Relaxed structures: amorphous Sb22Ge7Se71

A learned potential made each cell by melting and quenching, and DFT then relaxed it at 0 K.

A cell of the glass, with its volume free (7 Ge, 22 Sb and 71 Se atoms), relaxed in r2SCAN+rVV10:
100
Lattice="14.532 0 0 0 14.532 0 0 0 14.532" pbc="T T T"
Se 5.158 2.211 0.087
Se 9.329 11.864 0.243
Se 6.478 9.023 0.377
Ge 1.252 9.067 0.48
Se 12.991 2.233 0.617
Se 7.198 1.358 0.804
Se 10.668 2.285 0.837
Se 2.62 7.151 0.917
Ge 8.557 8.093 1.202
Se 2.053 11.178 1.198
Sb 13.955 4.534 1.554
Se 8.336 5.815 1.838
Se 13.862 8.885 1.855
Sb 5.773 5.813 1.984
Se 12.785 12.21 2.585
Se 1.234 1.653 2.701
Se 11.692 5.161 2.652
Ge 0.25 10.914 2.728
Se 7.032 0.856 3.145
Se 3.819 2.823 3.124
Se 3.039 7.568 3.194
Se 8.7 9.379 3.228
Se 7.87 13.183 3.179
Se 5.366 8.051 3.36
Se 5.939 3.926 3.782
Se 13.25 14.135 3.879
Se 10.85 9.043 4.041
Se 2.83 12.716 4.039
Se 14.423 2.821 4.411
Se 9.962 13.471 4.527
Se 9.134 3.838 4.775
Ge 12.412 5.72 4.811
Se 0.055 6.688 4.83
Sb 1.588 0.32 4.923
Se 1.265 11.168 4.882
Sb 1.698 4.641 5.197
Se 3.831 1.772 5.273
Sb 5.824 12.018 5.423
Sb 10.958 2.225 5.534
Se 10.778 7.278 5.639
Se 12.366 13.721 6.011
Se 7.027 6.629 6.246
Se 7.845 10.582 6.324
Se 12.566 4.087 6.531
Ge 8.858 12.733 6.521
Sb 5.087 5.002 6.623
Se 3.118 7.659 6.769
Se 6.874 14.051 6.817
Se 3.946 11.259 7.091
Sb 8.636 4.752 7.209
Sb 11.844 10.819 7.218
Se 6.646 3.097 7.376
Se 13.999 8.54 7.558
Se 1.404 4.228 7.739
Se 9.82 1.851 7.978
Sb 4.87 9.117 8.195
Sb 2.107 14.045 8.24
Se 10.355 12.762 8.347
Se 4.097 1.237 8.43
Se 14.074 10.694 8.57
Sb 11.876 7.236 8.77
Sb 2.215 6.451 8.902
Se 0.394 1.345 9.042
Se 10.531 9.39 8.984
Se 4.797 5.836 9.344
Se 11.162 2.894 9.6
Se 13.35 14.192 9.558
Se 6.739 11.245 9.805
Se 2.885 9.393 9.875
Sb 7.409 13.794 9.9
Se 8.665 6.903 10.018
Se 5.145 0.436 10.408
Se 2.514 12.975 10.53
Se 7.537 3.161 10.812
Se 12.958 7.539 11.121
Sb 5.132 3.94 11.301
Sb 0.059 12.469 11.379
Sb 12.215 1.339 11.465
Ge 8.189 5.337 11.588
Se 1.627 5.055 11.848
Se 10.515 14.004 11.845
Sb 13.474 5.151 11.935
Ge 6.224 11.468 12.109
Sb 2.284 1.16 12.315
Sb 3.656 8.82 12.29
Se 7.053 13.614 12.564
Se 1.072 9.011 12.652
Se 7.261 9.361 12.669
Se 6.137 5.732 12.868
Sb 10.191 10.31 12.874
Se 10.122 5.006 12.996
Se 9.951 2.649 13.149
Se 4.072 11.294 13.051
Se 0.295 14.268 13.277
Se 12.67 11.195 13.537
Se 1.763 3.467 13.605
Se 13.314 6.232 14.238
Se 10.391 8.103 14.257
Sb 11.414 13.32 14.295
Se 3.566 0.419 14.481

A cell of the glass, with its volume free (7 Ge, 22 Sb and 71 Se atoms), relaxed in r2SCAN+rVV10:
100
Lattice="14.4999 0 0 0 14.4999 0 0 0 14.4999" pbc="T T T"
Se 2.556 14.46 0.012
Se 1.882 6.038 0.293
Se 11.664 9.886 0.558
Sb 10.892 2.005 0.744
Sb 13.525 4.925 0.756
Se 9.109 13.189 0.822
Se 0.739 2.37 1.419
Se 3.723 9.348 1.507
Sb 2.846 3.909 1.605
Se 0.011 8.769 1.676
Sb 6.812 3.032 1.844
Se 9.011 0.687 2.155
Se 12.7 12.224 2.243
Se 10.515 8.857 2.332
Se 4.789 1.381 2.399
Se 11.666 3.76 2.583
Se 5.744 5.517 2.56
Sb 1.902 7.258 2.578
Sb 6.088 9.384 2.801
Se 6.004 12 2.809
Se 9.269 10.514 3.441
Sb 0.155 10.742 3.378
Se 3.777 12.544 3.355
Se 13.081 14.216 3.622
Sb 14.096 2.959 3.772
Se 0.098 5.476 4.062
Se 7.954 3.013 4.183
Se 0.817 14.102 4.358
Ge 6.876 5.112 4.588
Se 8.565 6.76 4.818
Sb 4.861 1.653 4.952
Se 5.323 8.599 5.11
Se 12.899 9.862 5.132
Se 2.441 2.714 5.237
Sb 10.691 11.966 5.223
Se 1.794 8.772 5.412
Se 8.163 12.979 5.381
Se 3.947 13.676 5.422
Sb 3.116 5.241 5.526
Se 10.315 1.301 6.007
Sb 3.722 10.341 6.409
Se 5.535 4.868 6.517
Sb 7.868 10.082 6.649
Ge 0.106 9.742 6.802
Se 14.046 2.409 6.949
Sb 0.732 14.256 7.019
Se 12.157 5.129 7.149
Ge 8.905 6.636 7.175
Se 11.19 7.289 7.296
Se 7.033 1.504 7.422
Ge 12.12 1.238 7.512
Se 10.298 10.717 7.49
Sb 8.912 14.199 7.553
Se 1.169 11.578 7.793
Se 12.874 13.496 7.762
Se 8.505 4.463 8.021
Se 2.362 5.46 7.995
Se 6.256 11.675 7.955
Se 14.397 7.93 8.297
Se 7.633 8.128 8.455
Se 3.738 8.761 8.454
Se 5.253 0.716 8.8
Ge 10.741 4.22 8.835
Sb 2.345 3.023 8.865
Se 11.278 2.049 9.577
Se 12.723 8.479 9.87
Sb 5.241 10.265 9.938
Se 4.748 2.713 9.976
Se 3.51 12.202 10.23
Se 14.147 5.288 10.316
Se 10.417 5.323 10.921
Se 1.431 3.961 11.153
Se 4.715 6.046 11.327
Se 9.692 9.337 11.291
Sb 14.183 11.4 11.255
Se 14.266 0.107 11.544
Se 2.649 7.055 11.621
Se 13.981 8.901 11.829
Sb 4.86 13.79 11.821
Se 7.167 12.467 11.852
Ge 12.498 5.06 12.038
Se 7.789 8.059 12.001
Se 11.672 12.214 11.956
Se 9.9 0.838 12.254
Se 3.213 9.294 12.347
Sb 8.274 2.914 12.391
Se 1.794 0.961 12.55
Se 13.163 3.166 13.311
Ge 8.174 14.07 13.297
Se 5.368 5.15 13.429
Sb 9.545 10.487 13.614
Se 6.586 1.263 13.673
Se 12.252 6.671 13.725
Sb 13.123 13.551 13.704
Se 4.024 3.244 13.815
Se 0.382 11.672 13.755
Se 4.9 9.013 13.906
Se 4.07 12.689 14.042
Se 8.337 8.229 14.34
Se 9.401 4.011 14.469

A cell of the glass, with its volume free (7 Ge, 22 Sb and 71 Se atoms), relaxed in r2SCAN+rVV10:
100
Lattice="14.4619 0 0 0 14.4619 0 0 0 14.4619" pbc="T T T"
Se 2.386 5.542 0.008
Se 3.196 9.173 0.051
Sb 7.681 3.771 0.166
Se 14.268 2.417 0.271
Se 9.586 9.381 0.669
Se 12.144 6.634 0.758
Se 14.164 12.85 0.923
Sb 9.55 6.883 1.201
Sb 12.792 9.118 1.372
Se 10.253 12.878 1.408
Se 4.137 2.823 1.576
Sb 4.918 5.396 1.838
Se 10.926 2.37 1.864
Se 1.749 12.502 2.001
Se 6.335 8.431 2.194
Se 13.353 2.104 2.358
Se 0.549 8.134 2.516
Sb 5.387 0.2 2.648
Se 7.229 4.343 2.633
Sb 14.413 5.616 2.551
Se 6.514 12.187 2.778
Se 7.793 1.134 3.042
Ge 8.534 13.339 3.013
Sb 8.364 9.688 3.275
Sb 11.794 13.364 3.497
Se 9.622 7.37 3.796
Se 2.14 4.655 3.915
Se 13.238 11.255 3.932
Se 11.592 9.411 4.081
Se 1.319 13.379 4.137
Se 2.297 1.06 4.241
Se 3.282 8.58 4.336
Ge 5.671 8.104 4.447
Se 12.631 5.689 4.524
Se 9.742 12.671 4.964
Se 4.467 0.701 5.073
Se 5.759 5.818 5.113
Sb 13.503 8 5.38
Se 8.901 4.985 5.765
Se 7.003 9.467 5.761
Se 9.787 1.434 6.023
Sb 3.275 5.89 6.042
Sb 14.36 3.725 6.208
Se 4.412 11.615 6.327
Ge 3.203 9.552 6.517
Se 13.396 0.108 7.039
Se 8.343 3.029 6.993
Se 1.053 10.373 7.003
Se 9.95 8.349 7.072
Se 0.819 5.948 7.247
Se 12.433 12.411 7.17
Sb 2.179 12.751 7.179
Ge 11.542 1.58 7.65
Se 4.306 3.861 7.57
Se 12.231 8.242 7.67
Se 1.52 2.269 7.755
Se 9.073 6.312 7.769
Se 3.894 7.772 7.89
Se 12.353 3.789 7.967
Se 8.569 12.178 8.285
Se 6.181 5.089 8.434
Se 6.263 0.317 8.741
Sb 5.385 12.324 9.265
Sb 2.244 4.053 9.476
Se 12.245 12.153 9.49
Sb 9.525 10.221 9.747
Se 2.823 12.898 9.672
Se 10.712 0.95 9.771
Se 7.118 9.147 9.947
Se 13.935 10.52 10.082
Sb 8.405 14.038 10.102
Se 3.908 2.313 10.576
Se 3.483 9.53 10.606
Sb 9.814 3.915 10.771
Se 12.193 6.462 10.926
Sb 6.123 4.556 11.019
Se 8.333 6.044 11.212
Se 1.14 7.153 11.304
Se 7.714 2.456 11.421
Se 0.363 3.207 11.476
Se 4.663 7.699 11.562
Se 5.793 13.342 11.736
Se 13.495 13.992 11.926
Se 11.163 8.311 12.002
Ge 12.815 10.176 12.135
Se 9.069 11.259 12.16
Sb 7.235 9.424 12.505
Sb 14.103 5.53 12.674
Sb 2.897 10.983 12.719
Se 11.861 12.431 12.683
Sb 2.735 2.704 12.881
Se 11.191 3.815 13.041
Ge 2.767 7.314 13.042
Se 2.524 0.092 13.307
Se 5.476 11.555 13.256
Se 14.433 9.537 13.659
Ge 0.248 0.142 13.879
Se 6.207 5.83 14.032
Se 10.811 1.699 14.134
Se 5.552 2.135 14.265

A cell of the glass, with its volume free (7 Ge, 22 Sb and 71 Se atoms), relaxed in r2SCAN+rVV10:
100
Lattice="14.4362 0 0 0 14.4362 0 0 0 14.4362" pbc="T T T"
Se 1.632 12.599 0.069
Se 6.493 5.748 0.339
Sb 11.582 8.071 0.44
Se 12.417 11.915 0.622
Sb 3.672 11.067 0.737
Sb 3.101 6.64 0.825
Se 8.973 14.257 0.772
Se 11.837 1.403 1.203
Sb 7.371 11.551 1.165
Sb 14.131 2.738 1.429
Se 12.163 5.072 1.437
Ge 9.761 5.26 1.541
Se 5.25 13 1.584
Se 6.191 9.173 1.726
Se 1.64 0.948 1.873
Se 5.504 2.588 1.851
Se 9.648 7.568 2.091
Se 13.416 9.049 2.099
Se 1.093 5.638 2.189
Ge 6.402 4.712 2.464
Sb 11.092 13.393 2.457
Se 3.119 10.096 3.058
Se 8.58 4.312 3.376
Ge 14.282 7.246 3.429
Se 10.206 11.138 3.537
Se 13.579 13.111 3.566
Ge 0.365 0.7 3.853
Se 4.939 5.851 3.943
Se 13.613 2.73 4.017
Se 7.77 14.302 3.988
Sb 0.757 10.599 4.079
Se 9.903 0.746 4.257
Sb 3.367 3.749 4.261
Se 3.677 14.193 4.309
Se 7.868 8.569 4.63
Sb 7.915 11.618 4.594
Se 12.674 6.093 4.717
Se 1.279 8.227 5.097
Se 1.985 0.831 5.603
Se 5.03 2.574 5.924
Se 1.904 4.932 6.064
Se 4.53 10.83 6.13
Se 4.854 13.181 6.107
Se 12.087 9.377 6.327
Se 1.077 11.885 6.359
Se 10.654 3.103 6.716
Se 8.613 8.192 6.731
Se 12.45 13.899 6.8
Sb 13.438 7.264 6.935
Se 9.027 11.772 6.933
Sb 10.061 0.546 7.063
Se 7.688 6.074 7.185
Se 4.544 7.725 7.527
Se 2.604 10.521 7.471
Ge 3.477 5.582 7.665
Se 5.326 4.031 7.755
Se 6.794 0.538 7.932
Se 0.036 2.527 7.988
Se 11.199 6.341 8.091
Sb 6.91 12.026 8.505
Sb 12.225 10.689 8.603
Ge 13.159 0.665 8.701
Se 2.118 1.875 8.898
Ge 10.664 3.349 9.064
Se 0.082 9.756 9.458
Se 2.296 5.953 9.689
Se 7.162 9.499 9.74
Se 11.044 1.111 9.82
Se 5.657 1.299 9.802
Se 12.228 4.996 9.754
Sb 8.234 6.261 9.803
Se 8.556 3.667 10.075
Sb 4.272 7.66 10.117
Se 14.402 13.794 10.226
Se 8.406 13.056 10.319
Se 11.245 8.938 10.417
Se 4.294 12.885 10.438
Se 5.847 5.645 10.7
Se 2.228 2.931 11.003
Se 12.479 12.699 11.073
Sb 8.88 10.334 11.525
Se 3.487 10.917 11.51
Sb 13.403 9.716 11.835
Sb 6.248 14.023 11.758
Se 1.415 11.625 12.319
Se 12.984 2.691 12.38
Se 1.943 1.167 12.553
Se 0.006 7.277 12.589
Se 8.741 8.005 12.909
Se 6.647 11.126 13.097
Se 9.975 13.924 13.117
Sb 11.795 4.814 13.177
Sb 12.532 0.165 13.407
Se 4.076 0.824 13.467
Se 2.008 8.216 13.47
Sb 6.302 8.41 13.676
Sb 5.138 3.374 13.801
Se 9.308 4.329 13.82
Se 2.747 4.385 13.992
Se 10.695 10.517 14.237

A cell of the glass, with its volume free (7 Ge, 22 Sb and 71 Se atoms), relaxed in r2SCAN+rVV10:
100
Lattice="14.4833 0 0 0 14.4833 0 0 0 14.4833" pbc="T T T"
Se 8.987 1.794 0.329
Se 13.522 7.119 0.308
Se 6.749 8.359 0.585
Se 2.532 12.578 0.697
Se 4.217 5.686 0.933
Sb 1.003 8.415 1.519
Se 10.317 5.801 1.628
Se 6.674 11.986 1.634
Sb 4.81 10.144 1.653
Se 10.254 12.784 1.69
Se 14.193 10.634 1.945
Se 12.561 1.396 1.978
Se 4.496 0.666 2.365
Se 12.376 13.537 2.358
Se 5.054 4.215 2.546
Se 12.356 5.238 2.655
Sb 2.918 2.718 2.785
Ge 2.892 13.487 2.883
Se 8.654 5.566 3.261
Se 8.942 9.469 3.299
Se 5.168 8.128 3.351
Sb 12.471 9.108 3.397
Se 8.897 1.708 3.707
Se 0.857 14.134 3.814
Se 0.171 7.684 3.959
Se 3.896 11.634 4.016
Se 1.951 9.796 4.098
Sb 11.92 2.829 4.187
Ge 9.053 7.522 4.585
Se 14.432 3.55 4.699
Se 6.676 13.456 5.011
Se 3.598 8.438 5.134
Sb 9.283 13.939 5.126
Sb 7.153 10.103 5.242
Se 3.282 2.479 5.309
Se 12.66 10.908 5.289
Se 11.216 7.589 5.709
Se 12.434 0.497 5.768
Ge 8.575 2.637 5.845
Sb 0.881 1.407 5.875
Se 6.41 3.601 6.151
Se 10.121 4.409 6.243
Se 7.501 7.737 6.333
Sb 2.068 5.232 6.382
Ge 11.031 9.831 6.639
Se 9.055 11.175 6.839
Se 9.024 0.869 7.345
Se 4.518 6.018 7.303
Se 0.619 7.309 7.378
Sb 3.27 11.282 7.367
Sb 6.237 13.4 7.572
Se 3.677 13.834 7.586
Se 14.461 12.796 7.694
Se 12.706 1.608 7.875
Se 5.482 2.247 7.851
Se 5.775 10.77 7.901
Se 1.752 3.678 8.434
Se 3.872 7.919 8.641
Sb 9.852 3.815 8.793
Se 11.588 9.516 8.939
Sb 0.227 10.443 8.921
Se 7.719 5.32 9.181
Se 11.403 5.897 9.194
Sb 4.163 3.975 9.443
Se 10.675 13.412 9.499
Sb 13.265 14.068 9.607
Se 0.396 7.001 9.656
Se 2.677 10.713 9.826
Sb 9.843 11.11 10.184
Se 2.765 6.999 10.417
Se 12.942 3.264 10.747
Se 3.342 1.766 10.793
Sb 5.505 0.387 10.963
Se 7.339 8.411 10.988
Se 13.459 11.358 11.017
Se 7.278 2.309 11.115
Ge 8.391 6.279 11.201
Se 10.723 2.533 11.307
Se 10.795 6.402 11.39
Se 1.878 13.454 11.846
Se 14.355 2.19 12.319
Se 14.134 8.19 12.696
Se 5.284 10.864 12.652
Sb 5.484 8.243 12.755
Se 10.889 10.639 12.796
Se 8.306 13.209 12.761
Se 1.771 5.211 12.885
Se 1.555 9.517 13.071
Se 12.169 14.286 13.149
Sb 0.301 11.902 13.218
Se 7.743 5.483 13.338
Se 5.341 0.012 13.529
Se 3.824 4.281 13.504
Sb 7.005 2.951 13.578
Ge 10.453 12.822 13.756
Sb 2.782 0.361 13.881
Sb 11.342 2.261 13.904
Se 0.066 3.966 13.891
Ge 7.283 11.374 13.884
Se 8.856 9.588 14.073

A cell of the glass, with its volume free (7 Ge, 22 Sb and 71 Se atoms), relaxed in r2SCAN+rVV10:
100
Lattice="14.5211 0 0 0 14.5211 0 0 0 14.5211" pbc="T T T"
Sb 10.337 0.773 0.011
Sb 1.233 10.071 0.074
Sb 2.649 1.869 0.434
Se 11.719 3.988 0.636
Se 5.386 7.469 0.593
Se 14.051 1.064 0.698
Sb 8.097 11.628 0.939
Sb 1.563 6.439 1.026
Se 12.073 10.517 1.193
Se 8.495 2.143 1.296
Se 12.786 12.74 1.328
Sb 6.669 5.389 1.528
Se 10.74 13.657 2.083
Se 3.777 0.008 2.203
Se 9 6.436 2.22
Se 2.178 9.125 2.368
Se 2.239 3.115 2.767
Sb 4.795 8.797 2.764
Se 7.289 13.257 2.816
Se 14.478 5.657 2.905
Sb 12.711 7.54 2.998
Se 7.389 9.467 3.031
Se 1.713 13.777 3.039
Se 10.7 10.225 3.162
Sb 0.266 1.57 3.253
Se 5.652 2.869 3.706
Se 11.303 3.073 3.749
Sb 9.11 1.656 3.756
Ge 6.674 11.431 4.224
Se 4.728 6.797 4.339
Se 4.352 11.021 4.29
Se 14.19 9.3 4.372
Se 7.661 3.713 4.577
Ge 12.31 10.619 4.947
Se 12.586 12.995 4.993
Se 11.72 6.389 5.133
Se 4.746 1.715 5.56
Sb 9.186 9.269 5.597
Se 0.95 4.855 5.709
Se 6.277 14.424 5.669
Sb 2.802 13.686 5.889
Se 12.003 2.388 5.955
Se 7.746 11.38 6.324
Se 0.745 0.72 6.516
Se 1.328 11.562 6.486
Sb 13.775 6.637 6.695
Sb 5.198 8.019 6.681
Se 10.45 0.923 6.829
Se 8.184 7.314 6.799
Ge 14.156 13.144 6.771
Se 11.309 10.05 7.041
Se 2.568 8.05 7.464
Se 1.693 4.173 7.843
Se 5.411 5.794 7.986
Se 3.754 0.379 8.279
Se 6.96 2.316 8.35
Se 12.566 4.964 8.375
Sb 6.256 14.283 8.357
Se 9.286 2.236 8.522
Ge 3.099 5.997 8.472
Sb 10.469 7.394 8.822
Se 5.35 10.839 9.018
Se 13.249 13.176 8.979
Se 3.129 11.298 9.607
Se 13.236 10.883 9.668
Se 9.272 9.587 9.757
Se 9.065 13.214 9.881
Sb 10.878 0.473 10.424
Se 13.49 5.869 10.353
Se 8.982 5.942 10.488
Se 12.397 7.966 10.636
Se 2.476 5.853 10.807
Sb 1.846 9.273 10.767
Sb 2.825 14.08 11.016
Ge 8.393 8.069 11.334
Se 6.167 10.708 11.267
Se 11.209 3.655 11.444
Se 5.38 14.037 11.437
Se 2.51 2.186 11.513
Se 6.044 8.387 11.518
Se 0.181 11.153 11.532
Se 13.177 2.422 11.851
Sb 4.928 2.916 11.884
Se 9.422 2.113 11.965
Sb 9.718 11.978 12.048
Se 4.381 5.51 12.103
Se 11.837 13.428 12.367
Se 3.123 9.2 13.063
Se 9.386 8.71 13.444
Se 7.637 5.125 13.601
Se 2.492 13.261 13.59
Se 8.302 13.702 13.628
Se 1.089 4.407 13.803
Se 11.611 6.061 13.989
Ge 13.659 3.132 14.117
Sb 4.978 13.58 14.143
Se 14.318 7.922 14.34
Ge 9.352 6.549 14.425
Se 5.106 2.666 14.509
Se 5.722 11.069 14.504
